Relaxed point defects in Tl3SbO4 (P63)

Each is one defect in a periodic cell, named by the atoms that it adds and removes. Nearby atoms may have rearranged, and its site needn't be the most stable one. Unless it was free, the lattice is the bulk crystal's, which may come from another functional.

One O vacancy (O31Sb8Tl24), relaxed in r2SCAN+rVV10:
63
Lattice="8.5637 0 -5.3704 -8.5637 0 -5.3704 0 14.8328 16.1113" pbc="T T T"
Tl -2.684 0.728 -8.04
Tl -0.739 2.627 -5.097
O -3.823 0.795 -4.871
O 4.653 0.744 -4.834
O 2.549 3.008 -4.79
O 0.005 4.982 -4.617
Tl -3.505 4.833 -2.659
Sb 0.056 5.005 -2.711
Tl -2.708 0.658 -2.641
Tl 1.886 1.925 -2.646
Tl -6.721 2.01 -2.628
O -1.215 3.682 -2.259
O 1.754 4.487 -2.093
O -0.447 6.697 -2.091
O 4.23 2.552 -1.964
O -4.307 2.517 -1.933
Tl -6.31 5.497 -0.24
Sb 4.268 2.525 -0.057
Tl -0.734 2.635 -0.054
Sb -4.31 2.492 -0.026
Tl -1.709 6.696 0.114
Tl 2.179 5.474 0.347
O 5.581 3.76 0.486
O 2.556 2.959 0.574
O -3.027 3.711 0.601
O 0.33 8.161 0.564
O -0.16 4.894 0.8
Tl -4.137 4.971 2.567
Sb -0.432 4.689 2.745
Tl -6.945 8.15 2.702
Tl -2.453 9.342 2.698
Tl 1.446 7.919 2.759
O 1.452 4.445 3.151
O -0.591 6.556 3.208
O -0.09 9.887 3.42
Sb -0.069 9.899 5.325
Sb 8.491 9.894 5.342
Tl -1.715 6.756 5.361
Tl -5.079 10.04 5.438
Tl 3.497 10.034 5.35
Tl -1.959 12.908 5.393
O 0.369 8.164 5.903
O -1.777 10.398 5.927
O 6.776 10.409 5.912
O 1.222 11.136 5.904
O -4.344 12.392 6.105
O 4.229 12.367 6.107
Sb 4.222 12.347 8.013
Sb -4.323 12.406 8.012
Tl -2.436 9.345 8.091
Tl -7.907 12.215 8.083
Tl 0.652 12.222 8.076
O 2.929 11.123 8.607
O -5.623 11.188 8.602
O -2.61 11.9 8.589
O 5.938 11.867 8.604
O 3.799 14.093 8.576
O -4.717 14.152 8.595
O -0.057 9.893 8.803
Tl 2.561 14.162 10.737
Tl -1.953 12.913 10.768
Tl -5.954 14.192 10.787
O 1.211 11.144 11.279
